Relaxed structures from a DFT study of a vacancy of O at the 180° domain wall on (100) in polar orthorhombic (Pca21) Hf0.5Zr0.5O2

They can include metastable forms and reference structures, such as a clean host or a free molecule. Learned potentials proposed many of the starting structures, and made any amorphous part.

The defect with the wall at one place (Hf32O127Zr32, charge +2), relaxed in r2SCAN+rVV10:
191
Lattice="5.0629 5.039 0 -5.0629 5.039 0 0.1845 -0.3159 42.0486" pbc="T T T"
O -1.237 3.906 0.116
O 3.826 3.906 0.116
O -3.82 6.138 0.463
O 1.243 6.138 0.463
Hf -0.168 2.443 1.16
Hf -0.168 7.482 1.16
Zr -2.659 4.786 1.478
Zr 2.404 4.786 1.478
O -0.994 5.879 2.107
O 4.068 5.88 2.107
O 1.124 3.398 2.477
O 1.124 8.437 2.477
O -1.405 3.438 2.733
O -1.405 8.476 2.733
O -3.474 5.787 3.197
O 1.589 5.787 3.197
Hf -0.157 4.77 3.785
Hf -0.157 9.809 3.785
Zr 2.39 2.395 4.1
Zr 2.39 7.434 4.1
O -0.886 1.383 4.689
O -0.886 6.422 4.689
O 1.118 3.766 5.125
O 1.118 8.805 5.125
O -1.397 3.763 5.357
O 3.665 3.763 5.357
O -3.41 6.441 5.86
O 1.653 6.441 5.86
Hf -0.148 2.398 6.407
Hf -0.148 7.436 6.407
Zr -2.673 4.753 6.727
Zr 2.39 4.753 6.727
O -0.857 5.755 7.302
O 4.206 5.755 7.302
O 1.127 3.37 7.769
O 1.127 8.409 7.769
O -1.392 3.371 7.986
O -1.393 8.41 7.987
O -3.402 5.72 8.504
O 1.661 5.721 8.504
Hf -0.138 4.721 9.029
Hf -0.138 9.76 9.029
Zr 2.392 7.412 9.35
Zr 2.392 2.373 9.35
O -0.868 1.343 9.941
O -0.868 6.382 9.942
O 1.121 3.728 10.403
O 1.12 8.767 10.403
O -1.39 3.723 10.63
O 3.673 3.723 10.631
O -3.413 6.404 11.119
O 1.65 6.404 11.119
Hf -0.141 2.344 11.655
Hf -0.141 7.383 11.655
Zr -2.679 4.722 11.973
Zr 2.385 4.722 11.974
O -0.91 5.744 12.608
O 4.154 5.743 12.607
O 1.127 3.346 13.026
O 1.127 8.385 13.027
O -1.388 3.33 13.274
O -1.387 8.37 13.276
O -3.517 5.756 13.698
O 1.545 5.757 13.697
Hf -0.111 4.667 14.28
Hf -0.111 9.707 14.282
Zr 2.393 2.323 14.593
Zr 2.392 7.363 14.593
O -1.259 5.994 15.316
O 3.802 5.993 15.313
O -3.773 3.777 15.662
O 1.291 3.777 15.657
O -1.205 3.517 15.906
O -1.204 8.557 15.911
O 1.363 1.317 16.292
O 1.361 6.355 16.294
Zr -2.305 4.979 16.901
Zr 2.756 4.98 16.901
Hf 0.188 2.642 17.22
Hf 0.187 7.678 17.224
O -1.448 1.533 17.905
O -1.448 6.569 17.911
O -3.592 3.959 18.302
O 1.47 3.959 18.292
O -1.044 3.971 18.533
O 4.016 3.961 18.544
O 0.989 1.557 19.001
O 0.99 6.604 19.008
Zr -2.295 2.568 19.519
Zr 2.759 2.571 19.52
Hf -4.833 4.936 19.852
Hf 0.227 4.95 19.853
O -1.561 5.944 20.495
O 3.502 5.927 20.478
O 1.477 3.587 20.929
O -3.584 3.569 20.967
O -1.038 3.543 21.13
O -1.032 8.58 21.184
O 0.955 0.889 21.655
O 0.926 5.939 21.703
Zr -2.304 4.923 22.135
Zr 2.763 4.93 22.157
Hf 0.233 2.565 22.444
Hf 0.227 7.638 22.52
O -1.556 1.558 23.093
O -1.553 6.594 23.17
O 1.488 3.889 23.547
O -3.586 3.942 23.633
O -1.059 3.923 23.698
O 4.015 3.942 23.821
O 0.933 1.603 24.32
O 0.984 6.587 24.4
Zr -2.267 2.53 24.806
Zr 2.761 2.574 24.829
Hf 0.171 4.853 24.953
Hf -4.814 4.913 25.14
O 3.489 5.92 25.766
O -1.361 5.988 25.785
O -3.559 3.49 26.287
O -0.984 3.543 26.334
O 1.487 3.928 26.262
O -1.015 8.616 26.432
O 1.118 0.951 26.826
Zr -2.191 4.926 27.453
Zr 2.924 4.923 27.575
Hf 0.349 2.597 27.75
Hf 0.262 7.764 27.85
O -1.388 1.597 28.284
O -1.44 6.617 28.32
O 1.644 3.852 28.83
O -3.465 3.936 28.882
O -0.898 3.942 28.963
O 4.171 3.939 29.021
O 1.191 6.371 29.054
O 1.052 1.539 29.479
Zr 2.857 2.492 30.132
Zr -2.127 2.554 30.076
Hf 0.393 4.875 30.383
Hf -4.672 4.923 30.465
O -1.407 5.855 30.88
O 3.613 5.871 30.872
O -3.43 3.496 31.427
O 1.617 3.529 31.448
O -0.867 3.507 31.581
O -0.89 8.568 31.623
O 1.11 5.959 31.975
O 1.134 0.877 32.096
Zr -2.13 4.859 32.723
Zr 2.903 4.885 32.716
Hf 0.379 7.574 33.038
Hf 0.385 2.531 33.055
O -1.426 1.544 33.496
O -1.425 6.568 33.502
O -3.428 3.896 34.051
O 1.631 3.903 34.051
O -0.881 3.877 34.242
O 4.178 3.878 34.248
O 1.091 1.505 34.719
O 1.106 6.519 34.679
Zr -2.15 2.503 35.346
Zr 2.916 2.506 35.347
Hf -4.678 4.858 35.662
Hf 0.388 4.859 35.667
O -1.417 5.848 36.144
O 3.641 5.845 36.143
O -3.429 3.48 36.669
O 1.636 3.484 36.675
O -0.878 3.495 36.893
O -0.878 8.535 36.897
O 1.125 0.836 37.321
O 1.128 5.884 37.311
Zr -2.156 4.854 37.976
Zr 2.907 4.855 37.977
Hf 0.391 2.476 38.288
Hf 0.39 7.517 38.289
O -1.362 1.473 38.806
O -1.362 6.51 38.806
O -3.424 3.822 39.294
O 1.638 3.822 39.294
O -0.888 3.85 39.546
O 4.175 3.85 39.547
O 1.232 1.368 39.897
O 1.232 6.405 39.893
Zr -2.176 2.474 40.596
Zr 2.887 2.474 40.597
Hf -4.662 4.816 40.913
Hf 0.401 4.815 40.912
O -1.005 1.125 41.54
O -1.004 6.164 41.539
O 1.477 3.349 41.91
O 1.477 8.387 41.909

The defect with the wall at one place (Hf32O127Zr32, charge +2), relaxed in r2SCAN+rVV10:
191
Lattice="5.0629 5.039 0 -5.0629 5.039 0 0.1845 -0.3159 42.0486" pbc="T T T"
O -1.264 3.885 0.134
O 3.799 3.885 0.135
O -3.842 6.132 0.478
O 1.221 6.131 0.478
Hf -0.157 2.459 1.137
Hf -0.157 7.497 1.138
Zr -2.644 4.819 1.434
Zr 2.418 4.819 1.435
O -0.999 5.924 2.148
O 4.064 5.924 2.148
O 1.13 3.457 2.486
O 1.13 8.497 2.485
O -1.39 3.482 2.748
O -1.39 8.521 2.75
O -3.459 5.85 3.219
O 1.604 5.849 3.219
Hf -0.145 4.842 3.754
Hf -0.144 9.881 3.754
Zr 2.406 2.462 4.065
Zr 2.407 7.501 4.063
O -0.864 1.457 4.72
O -0.863 6.497 4.719
O 1.142 3.847 5.139
O 1.142 8.884 5.135
O -1.377 3.858 5.362
O 3.687 3.858 5.367
O -3.384 6.541 5.895
O 1.68 6.54 5.895
Hf -0.119 2.504 6.375
Hf -0.117 7.542 6.375
Zr -2.642 4.851 6.692
Zr 2.421 4.852 6.694
O -0.829 0.836 7.329
O -0.828 5.873 7.325
O 1.151 3.501 7.794
O 1.152 8.541 7.783
O -1.362 3.481 7.985
O -1.36 8.527 7.994
O 1.712 5.844 8.55
O -3.349 5.852 8.546
Hf -0.11 4.87 8.995
Hf 4.959 4.868 8.995
Zr 2.427 2.526 9.321
Zr 2.429 7.552 9.321
O -0.8 1.502 9.968
O -0.805 6.553 9.954
O -3.899 3.881 10.407
O 1.16 3.898 10.444
O -1.353 3.906 10.589
O 3.704 3.912 10.635
O -3.343 6.608 11.184
O 1.744 6.591 11.22
Hf -0.092 2.539 11.608
Hf -0.094 7.575 11.626
Zr -2.62 4.904 11.911
Zr 2.441 4.867 11.98
O -0.805 5.922 12.592
O -0.818 0.888 12.657
O 1.172 8.599 13.011
O 1.177 3.511 13.099
O -1.314 3.549 13.159
O -1.331 8.558 13.266
O -3.323 5.82 13.84
O 1.707 5.877 13.915
Hf -0.105 4.92 14.284
Hf 4.981 4.859 14.287
Zr -2.528 2.583 14.416
Zr 2.433 2.529 14.595
O -0.953 1.46 15.265
O -0.778 6.563 15.251
O 1.193 8.583 15.71
O -1.365 3.899 15.798
O 1.171 3.968 15.752
O 3.717 3.893 15.875
O 1.615 1.515 16.352
Hf -0.152 2.542 16.92
Hf -0.236 7.617 17.009
Zr -2.678 4.875 17.225
Zr 2.439 4.75 17.32
O -0.886 0.857 17.809
O -0.913 5.89 17.774
O 1.121 3.495 18.34
O 1.083 8.6 18.277
O -1.408 3.527 18.433
O 3.633 3.528 18.471
O 1.557 6.052 18.645
O -3.384 5.875 18.991
Hf -0.18 4.899 19.538
Hf 4.937 4.942 19.586
Zr 2.359 2.518 19.943
Zr 2.37 7.616 19.877
O -0.87 1.578 20.391
O -0.847 6.604 20.382
O -3.932 3.951 20.908
O 1.125 3.987 20.886
O -1.409 3.944 21.056
O 3.672 3.928 21.082
O 1.652 6.59 21.512
O 1.631 1.585 21.613
Hf -0.158 2.615 22.196
Hf -0.134 7.632 22.185
Zr -2.668 4.935 22.533
Zr 2.4 4.934 22.518
O -0.854 0.924 23.024
O -0.852 5.951 23.018
O 1.136 3.561 23.515
O 1.141 8.59 23.515
O -1.379 3.595 23.722
O 3.688 3.593 23.723
O -3.396 5.938 24.209
O 1.658 5.957 24.179
Hf -0.121 4.963 24.817
Hf 4.938 4.958 24.818
Zr 2.409 2.579 25.147
Zr -2.656 2.578 25.152
O -0.88 1.575 25.68
O -0.877 6.617 25.678
O -3.905 3.975 26.135
O 1.161 3.978 26.132
O -1.356 3.974 26.375
O 3.707 3.973 26.377
O 1.566 1.547 26.776
O 1.564 6.579 26.769
Hf -0.069 2.658 27.446
Hf -0.069 7.696 27.447
Zr -2.635 4.994 27.767
Zr 2.429 4.992 27.768
O -1.234 1.326 28.382
O -1.233 6.363 28.383
O 1.333 3.527 28.765
O 1.334 8.565 28.764
O -1.16 3.788 29.017
O 3.903 3.788 29.018
O -3.666 6 29.369
O 1.397 6.001 29.367
Zr -2.254 2.327 30.078
Zr -2.254 7.365 30.078
Hf 0.251 4.669 30.39
Hf 0.252 9.708 30.39
O -1.397 5.767 30.981
O 3.665 5.767 30.981
O 1.531 3.337 31.399
O 1.531 8.376 31.399
O -0.982 3.352 31.654
O -0.982 8.391 31.654
O 1.062 0.709 32.067
O 1.062 5.748 32.067
Zr -2.235 4.73 32.699
Zr 2.828 4.731 32.698
Hf 0.296 2.348 33.014
Hf 0.296 7.387 33.014
O -1.485 6.401 33.564
O 3.578 6.401 33.564
O -3.515 3.723 34.042
O 1.548 3.723 34.042
O -0.964 3.729 34.282
O 4.099 3.729 34.282
O 1.042 1.341 34.724
O 1.042 6.38 34.724
Zr -2.228 2.373 35.325
Zr -2.228 7.412 35.325
Hf -4.753 4.722 35.638
Hf 0.31 4.722 35.638
O -1.468 5.739 36.19
O 3.595 5.739 36.19
O -3.496 3.383 36.681
O 1.567 3.383 36.681
O -0.952 3.379 36.928
O -0.952 8.418 36.928
O 1.065 0.735 37.345
O 1.065 5.774 37.345
Zr -2.212 4.772 37.951
Zr 2.851 4.772 37.951
Hf 0.339 2.391 38.262
Hf 0.339 7.43 38.262
O -1.402 1.374 38.861
O -1.402 6.413 38.861
O -3.48 3.743 39.302
O 1.583 3.743 39.302
O -0.939 3.777 39.572
O 4.124 3.777 39.573
O 1.188 1.313 39.927
O 1.188 6.352 39.927
Zr -2.219 2.407 40.579
Zr 2.844 2.407 40.58
Hf -4.714 4.767 40.879
Hf 0.349 4.767 40.88
O -1.036 1.089 41.6
O -1.036 6.128 41.6
O 1.453 3.344 41.919
O 1.453 8.383 41.919

The defect with the wall at one place (Hf32O127Zr32, charge +2), relaxed in r2SCAN+rVV10:
191
Lattice="5.0629 5.039 0 -5.0629 5.039 0 0.1845 -0.3159 42.0486" pbc="T T T"
O -1.256 3.901 0.125
O 3.806 3.901 0.125
O -3.839 6.129 0.48
O 1.224 6.13 0.48
Hf -0.183 2.437 1.149
Hf -0.183 7.476 1.149
Zr -2.671 4.781 1.465
Zr 2.392 4.781 1.465
O -1.012 5.88 2.126
O 4.052 5.88 2.126
O 1.111 3.397 2.483
O 1.111 8.436 2.483
O -1.417 3.433 2.742
O -1.418 8.472 2.742
O -3.485 5.781 3.213
O 1.578 5.782 3.213
Hf -0.167 4.768 3.773
Hf -0.167 9.807 3.773
Zr 2.381 2.39 4.085
Zr 2.381 7.43 4.085
O -0.899 1.374 4.706
O -0.899 6.413 4.706
O 1.108 3.757 5.131
O 1.107 8.795 5.132
O -1.406 3.759 5.365
O 3.656 3.759 5.366
O -3.419 6.437 5.877
O 1.644 6.437 5.877
Hf -0.155 2.391 6.397
Hf -0.156 7.43 6.397
Zr -2.682 4.747 6.714
Zr 2.381 4.747 6.714
O -0.867 5.753 7.32
O 4.198 5.752 7.319
O 1.119 3.368 7.777
O 1.119 8.407 7.778
O -1.4 3.362 7.995
O -1.399 8.402 7.997
O -3.408 5.714 8.521
O 1.655 5.715 8.521
Hf -0.145 4.717 9.018
Hf -0.144 9.757 9.019
Zr 2.386 2.368 9.34
Zr 2.384 7.408 9.338
O -0.878 1.332 9.96
O -0.872 6.373 9.962
O 1.115 3.719 10.411
O 1.113 8.756 10.415
O -1.396 3.722 10.636
O 3.667 3.718 10.644
O -3.416 6.397 11.136
O 1.648 6.4 11.141
Hf -0.146 2.338 11.644
Hf -0.145 7.376 11.649
Zr -2.685 4.711 11.963
Zr 2.384 4.717 11.965
O -0.918 5.747 12.636
O 4.158 5.74 12.632
O 1.127 3.339 13.029
O 1.123 8.378 13.045
O -1.394 3.317 13.273
O -1.385 8.369 13.291
O -3.505 5.741 13.723
O 1.551 5.744 13.729
Hf -0.117 4.652 14.268
Hf -0.11 9.705 14.281
Zr 2.407 2.316 14.579
Zr 2.39 7.355 14.591
O 3.821 5.992 15.35
O -1.23 5.993 15.363
O 1.289 3.761 15.643
O -3.777 3.767 15.683
O -1.213 3.498 15.886
O -1.205 8.54 15.945
O 1.395 1.309 16.298
O 1.379 6.366 16.356
Zr -2.311 4.959 16.878
Zr 2.756 4.967 16.915
Hf 0.181 2.596 17.175
Hf 0.171 7.677 17.255
O -1.393 1.461 17.96
O -1.413 6.504 18.028
O 1.444 3.928 18.251
O -3.636 3.986 18.328
O -1.097 3.915 18.451
O 3.977 3.923 18.592
O 1.012 1.599 19.021
O 1.041 6.586 19.089
Zr -2.291 2.555 19.549
Zr 2.748 2.581 19.601
Hf 0.13 4.91 19.674
Hf -4.865 4.975 19.864
O 3.492 5.985 20.55
O -1.269 6.089 20.621
O -3.612 3.54 20.999
O 1.448 3.988 20.985
O -1.029 3.595 21.076
O -1.063 8.683 21.195
O 1.14 1.032 21.526
Zr -2.222 4.965 22.204
Zr 2.873 4.972 22.337
Hf 0.313 2.637 22.485
Hf 0.204 7.79 22.577
O -1.405 1.633 23.04
O -1.483 6.652 23.097
O 1.6 3.876 23.573
O -3.51 3.96 23.605
O -0.939 3.983 23.706
O 4.128 3.971 23.769
O 1.165 6.392 23.771
O 1.018 1.563 24.209
Zr -2.164 2.591 24.817
Zr 2.816 2.525 24.883
Hf 0.354 4.913 25.126
Hf -4.712 4.958 25.202
O -1.44 5.89 25.632
O 3.573 5.906 25.613
O -3.468 3.538 26.164
O 1.576 3.571 26.194
O -0.904 3.54 26.318
O -0.928 8.604 26.367
O 1.074 6.002 26.714
O 1.096 0.917 26.835
Zr -2.166 4.896 27.464
Zr 2.868 4.922 27.458
Hf 0.349 2.57 27.798
Hf 0.341 7.613 27.782
O -1.468 1.586 28.233
O -1.467 6.61 28.24
O -3.462 3.933 28.796
O 1.598 3.94 28.798
O -0.913 3.92 28.976
O 4.146 3.919 28.984
O 1.059 6.56 29.431
O 1.045 1.545 29.471
Zr -2.183 2.539 30.083
Zr 2.883 2.543 30.085
Hf -4.715 4.895 30.41
Hf 0.351 4.895 30.414
O -1.473 5.869 30.87
O 3.585 5.867 30.868
O -3.463 3.508 31.42
O 1.602 3.512 31.426
O -0.91 3.521 31.613
O -0.91 8.561 31.618
O 1.055 0.851 32.1
O 1.058 5.898 32.091
Zr -2.185 4.873 32.708
Zr 2.879 4.873 32.71
Hf 0.348 2.525 33.034
Hf 0.347 7.566 33.035
O -1.467 1.538 33.506
O -1.467 6.576 33.507
O -3.459 3.887 34.054
O 1.604 3.888 34.054
O -0.915 3.877 34.255
O 4.148 3.877 34.257
O 1.058 1.499 34.726
O 1.06 6.536 34.724
Zr -2.18 2.501 35.334
Zr 2.882 2.501 35.335
Hf -4.706 4.854 35.654
Hf 0.357 4.853 35.653
O -1.449 5.844 36.156
O 3.613 5.844 36.156
O -3.455 3.483 36.678
O 1.608 3.483 36.679
O -0.906 3.489 36.906
O -0.906 8.529 36.906
O 1.096 0.831 37.335
O 1.096 5.87 37.334
Zr -2.181 4.854 37.964
Zr 2.881 4.854 37.964
Hf 0.368 2.477 38.277
Hf 0.368 7.516 38.277
O -1.382 1.466 38.822
O -1.381 6.505 38.822
O -3.446 3.815 39.301
O 1.617 3.815 39.301
O -0.91 3.849 39.556
O 4.152 3.849 39.557
O 1.21 1.366 39.912
O 1.21 6.405 39.912
Zr -2.193 2.467 40.585
Zr 2.87 2.467 40.585
Hf -4.681 4.81 40.901
Hf 0.382 4.81 40.901
O -1.024 1.118 41.557
O -1.024 6.157 41.557
O 1.458 3.345 41.916
O 1.458 8.384 41.916

The defect with the wall at one place (Hf32O127Zr32, charge +2), relaxed in r2SCAN+rVV10:
191
Lattice="5.0629 5.039 0 -5.0629 5.039 0 0.1845 -0.3159 42.0486" pbc="T T T"
O -1.267 3.897 0.128
O 3.796 3.897 0.128
O -3.843 6.137 0.466
O 1.22 6.136 0.466
Hf -0.17 2.455 1.15
Hf -0.17 7.494 1.15
Zr -2.658 4.809 1.457
Zr 2.405 4.809 1.458
O -0.998 5.904 2.134
O 4.065 5.904 2.134
O 1.129 3.428 2.478
O 1.13 8.467 2.478
O -1.395 3.463 2.746
O -1.395 8.502 2.746
O -3.463 5.82 3.211
O 1.6 5.82 3.211
Hf -0.14 4.8 3.774
Hf -0.14 9.839 3.774
Zr 2.416 2.422 4.087
Zr 2.416 7.461 4.087
O -0.858 1.414 4.714
O -0.858 6.453 4.714
O 1.152 3.799 5.133
O 1.152 8.838 5.132
O -1.363 3.802 5.369
O 3.7 3.802 5.37
O -3.371 6.482 5.888
O 1.693 6.482 5.888
Hf -0.102 2.445 6.4
Hf -0.102 7.484 6.401
Zr -2.622 4.797 6.72
Zr 2.441 4.797 6.721
O -0.802 5.804 7.327
O 4.261 5.804 7.327
O 1.18 3.426 7.789
O 1.18 8.466 7.786
O -1.336 3.419 7.997
O -1.336 8.459 8.001
O -3.327 5.774 8.542
O 1.735 5.772 8.542
Hf -0.074 4.783 9.024
Hf -0.074 9.823 9.025
Zr 2.465 7.47 9.349
Zr 2.464 2.433 9.352
O -0.771 1.422 9.961
O -0.771 6.461 9.959
O 1.2 3.798 10.436
O 1.2 8.834 10.427
O -1.313 3.805 10.628
O 3.75 3.803 10.638
O -3.299 6.491 11.184
O 1.766 6.488 11.186
Hf -0.05 7.471 11.65
Hf -0.053 2.434 11.652
Zr -2.579 4.785 11.974
Zr 2.483 4.784 11.982
O -0.749 0.755 12.603
O -0.749 5.794 12.6
O 1.222 3.412 13.081
O 1.222 8.458 13.058
O -1.293 3.398 13.257
O -1.29 8.447 13.281
O -3.277 5.764 13.824
O 1.779 5.755 13.827
Hf -0.036 4.774 14.278
Hf -0.024 9.808 14.278
Zr 2.508 2.429 14.614
Zr 2.503 7.458 14.598
O -0.747 1.378 15.267
O -0.737 6.442 15.255
O -3.823 3.766 15.673
O 1.244 3.801 15.733
O -1.268 3.8 15.862
O 3.797 3.795 15.952
O -3.295 6.48 16.439
O 1.824 6.476 16.487
Hf -0.017 2.423 16.883
Hf -0.001 7.457 16.937
Zr -2.554 4.79 17.189
Zr 2.527 4.758 17.279
O -0.788 5.852 17.941
O -0.756 0.838 18.045
O 1.243 8.508 18.28
O 1.278 3.349 18.375
O -1.236 3.431 18.419
O -1.234 8.47 18.61
O -3.188 5.7 19.079
O 1.638 5.777 19.061
Hf -0.022 4.732 19.542
Zr -2.422 2.361 19.655
Hf 0.073 9.825 19.674
Zr 2.587 2.395 19.863
O 3.732 6 20.647
O -0.8 6.178 20.794
O -1.168 3.595 21.04
O 1.358 3.771 20.994
O 1.327 8.324 20.955
O 3.897 3.635 21.18
O 1.231 1.065 21.402
Zr -2.375 4.823 22.217
Zr 2.757 4.849 22.346
Hf 0.161 2.505 22.439
Hf 0 7.535 22.469
O -1.588 1.541 23.031
O -1.701 6.527 23.099
O -3.662 3.835 23.52
O 1.444 3.766 23.554
O 3.98 3.813 23.737
O -1.079 3.869 23.697
O 0.997 6.285 23.793
O 0.847 1.436 24.141
Zr -2.325 2.487 24.799
Zr 2.656 2.418 24.873
Hf 0.209 4.808 25.111
Hf -4.869 4.834 25.151
O -1.579 5.791 25.614
O 3.427 5.796 25.579
O 1.441 8.486 26.13
O 1.426 3.472 26.179
O -1.059 3.438 26.31
O -1.076 8.504 26.35
O 0.94 5.904 26.704
O 0.959 0.83 26.78
Zr -2.306 4.811 27.44
Zr 2.734 4.834 27.438
Hf 0.216 2.476 27.776
Hf 0.207 7.52 27.76
O -1.595 6.519 28.223
O 3.471 6.53 28.216
O -3.591 3.843 28.77
O 1.471 3.851 28.78
O -1.038 3.833 28.963
O 4.022 3.833 28.972
O 0.933 1.455 29.441
O 0.941 6.479 29.414
Zr -2.303 2.461 30.065
Zr 2.764 2.465 30.068
Hf -4.83 4.814 30.392
Hf 0.237 4.815 30.396
O -1.578 5.798 30.856
O 3.48 5.797 30.854
O 1.496 3.442 31.411
O 1.494 8.48 31.404
O -1.018 3.45 31.603
O -1.017 8.491 31.608
O 0.954 0.786 32.079
O 0.957 5.831 32.072
Zr -2.282 4.815 32.693
Zr 2.782 4.815 32.695
Hf 0.256 2.463 33.02
Hf 0.256 7.503 33.021
O -1.554 1.475 33.496
O -1.554 6.513 33.496
O -3.546 3.828 34.04
O 1.517 3.829 34.041
O -0.998 3.821 34.25
O 4.065 3.82 34.252
O 0.984 1.444 34.711
O 0.984 6.481 34.709
Zr -2.259 2.452 35.324
Zr 2.804 2.451 35.325
Hf -4.78 4.803 35.644
Hf 0.283 4.803 35.644
O -1.512 5.804 36.15
O 3.551 5.804 36.15
O -3.519 3.445 36.67
O 1.544 3.445 36.67
O -0.971 3.449 36.906
O -0.971 8.489 36.907
O 1.039 0.795 37.323
O 1.039 5.835 37.323
Zr -2.236 4.825 37.959
Zr 2.826 4.825 37.959
Hf 0.32 2.447 38.271
Hf 0.319 7.485 38.27
O -1.421 1.428 38.826
O -1.421 6.467 38.826
O -3.488 3.785 39.293
O 1.574 3.785 39.294
O -0.95 3.819 39.561
O 4.113 3.819 39.561
O 1.179 1.343 39.903
O 1.179 6.382 39.903
Zr -2.226 2.439 40.588
Zr 2.836 2.439 40.588
Hf -4.713 4.793 40.895
Hf 0.35 4.793 40.895
O -1.04 1.113 41.571
O -1.04 6.152 41.571
O 1.446 3.351 41.912
O 1.446 8.39 41.912

The defect with the wall at one place (Hf32O127Zr32, charge +2), relaxed in r2SCAN+rVV10:
191
Lattice="5.0629 5.039 0 -5.0629 5.039 0 0.1845 -0.3159 42.0486" pbc="T T T"
O -1.27 3.882 0.131
O 3.793 3.882 0.131
O -3.842 6.132 0.455
O 1.221 6.132 0.455
Hf -0.16 2.456 1.155
Hf -0.16 7.495 1.155
Zr -2.647 4.818 1.455
Zr 2.416 4.818 1.455
O -0.988 5.908 2.138
O 4.074 5.908 2.138
O 1.143 3.439 2.475
O 1.143 8.478 2.475
O -1.379 3.473 2.749
O -1.379 8.512 2.749
O -3.45 5.836 3.206
O 1.613 5.836 3.206
Hf -0.122 4.812 3.778
Hf -0.122 9.851 3.778
Zr 2.437 2.433 4.09
Zr 2.437 7.471 4.09
O -0.835 1.43 4.718
O -0.835 6.469 4.718
O 1.179 3.817 5.131
O 1.179 8.856 5.13
O -1.337 3.819 5.372
O 3.725 3.819 5.373
O -3.346 6.5 5.888
O 1.717 6.5 5.889
Hf -0.072 2.47 6.404
Hf -0.072 7.509 6.405
Zr -2.588 4.821 6.725
Zr 2.475 4.821 6.726
O -0.77 0.792 7.332
O -0.77 5.831 7.332
O 1.215 3.454 7.79
O 1.215 8.494 7.788
O -1.298 3.45 8.002
O -1.298 8.489 8.004
O -3.288 5.806 8.545
O 1.774 5.805 8.545
Hf -0.035 4.816 9.03
Hf -0.034 9.856 9.03
Zr 2.506 2.463 9.358
Zr 2.507 7.502 9.356
O -0.725 1.46 9.965
O -0.724 6.499 9.964
O -3.816 3.834 10.432
O 1.247 3.837 10.437
O -1.266 3.844 10.633
O 3.796 3.842 10.639
O -3.25 6.532 11.191
O 1.815 6.53 11.193
Hf -0.001 2.48 11.657
Hf 0.001 7.517 11.658
Zr -2.524 4.828 11.984
Zr 2.538 4.828 11.987
O -0.692 0.799 12.603
O -0.691 5.838 12.604
O 1.276 3.463 13.083
O 1.278 8.504 13.069
O -1.238 3.449 13.264
O -1.233 8.497 13.279
O -3.214 5.813 13.832
O 1.848 5.805 13.843
Hf 0.026 4.828 14.288
Hf 0.033 9.865 14.282
Zr -2.493 2.47 14.612
Zr 2.566 2.486 14.617
O -0.663 1.458 15.251
O -0.661 6.507 15.256
O -3.756 3.83 15.689
O 1.307 3.857 15.735
O -1.2 3.856 15.871
O 3.85 3.861 15.938
O 1.899 6.539 16.535
O -3.201 6.555 16.454
Hf 0.057 2.485 16.899
Hf 0.061 7.535 16.936
Zr -2.47 4.851 17.192
Zr 2.607 4.817 17.291
O -0.652 0.824 17.941
O -0.637 5.886 17.919
O 1.333 8.556 18.295
O -1.164 3.491 18.445
O 1.338 3.454 18.389
O -1.162 8.508 18.607
O -3.109 5.779 19.053
O 1.841 5.797 19.276
Hf 0.028 4.849 19.576
Hf -4.937 4.86 19.629
Zr -2.382 2.512 19.725
Zr 2.594 2.475 19.885
O -0.798 1.433 20.505
O -0.659 6.426 20.71
O 1.276 3.786 21.033
O 1.294 8.476 20.981
O -1.237 3.853 21.084
O 3.841 3.883 21.198
O -3.583 6.248 21.42
Hf 0.022 2.403 22.282
Zr -2.52 4.805 22.357
Hf -0.092 7.557 22.419
Zr 2.511 4.779 22.496
O 3.299 6.569 22.863
O -1.647 6.464 23.147
O 1.315 3.617 23.608
O -3.771 3.706 23.576
O -1.172 3.748 23.733
O 0.953 6.151 23.706
O 3.849 3.764 23.758
O 0.788 1.253 24.008
Zr -2.413 2.406 24.788
Zr 2.559 2.32 24.875
Hf 0.115 4.721 25.096
Hf 0.115 9.784 25.15
O 3.35 5.718 25.529
O -1.674 5.694 25.614
O 1.375 8.409 26.141
O 1.347 3.4 26.18
O -1.133 3.358 26.32
O -1.157 8.421 26.348
O 0.892 0.78 26.739
O 0.868 5.839 26.675
Zr -2.374 4.734 27.44
Zr 2.656 4.761 27.426
Hf 0.148 2.409 27.771
Hf 0.14 7.447 27.757
O -1.656 6.443 28.22
O 3.405 6.452 28.2
O -3.661 3.777 28.768
O 1.405 3.788 28.774
O -1.103 3.76 28.965
O 3.956 3.764 28.966
O 0.877 1.383 29.426
O 0.885 6.409 29.402
Zr -2.366 2.395 30.062
Zr 2.704 2.4 30.063
Hf 0.178 4.75 30.396
Hf 0.175 9.788 30.389
O 3.427 5.738 30.847
O -1.631 5.74 30.853
O 1.441 3.383 31.406
O 1.44 8.42 31.4
O -1.073 3.393 31.604
O -1.072 8.433 31.606
O 0.903 0.73 32.069
O 0.907 5.776 32.063
Zr -2.332 4.763 32.692
Zr 2.733 4.762 32.694
Hf 0.209 2.409 33.018
Hf 0.209 7.45 33.02
O -1.598 6.46 33.494
O 3.464 6.46 33.493
O -3.591 3.778 34.037
O 1.472 3.779 34.037
O -1.041 3.77 34.251
O 4.022 3.77 34.251
O 0.946 1.394 34.704
O 0.946 6.431 34.702
Zr -2.301 2.406 35.325
Zr 2.762 2.406 35.326
Hf -4.818 4.758 35.645
Hf 0.244 4.758 35.645
O -1.544 5.765 36.149
O 3.519 5.765 36.149
O 1.51 3.406 36.668
O 1.51 8.445 36.668
O -1.006 3.411 36.909
O -1.006 8.451 36.91
O 1.009 0.76 37.318
O 1.009 5.8 37.317
Zr -2.265 4.794 37.962
Zr 2.798 4.794 37.962
Hf 0.294 2.414 38.272
Hf 0.294 7.453 38.272
O -1.441 1.392 38.831
O -1.441 6.431 38.831
O -3.512 3.755 39.291
O 1.551 3.755 39.291
O -0.971 3.787 39.566
O 4.092 3.787 39.566
O 1.163 1.316 39.897
O 1.163 6.354 39.897
Zr -2.245 2.41 40.596
Zr 2.818 2.41 40.596
Hf -4.731 4.772 40.895
Hf 0.332 4.772 40.895
O -1.046 1.097 41.58
O -1.046 6.136 41.58
O 1.443 3.345 41.91
O 1.443 8.384 41.909
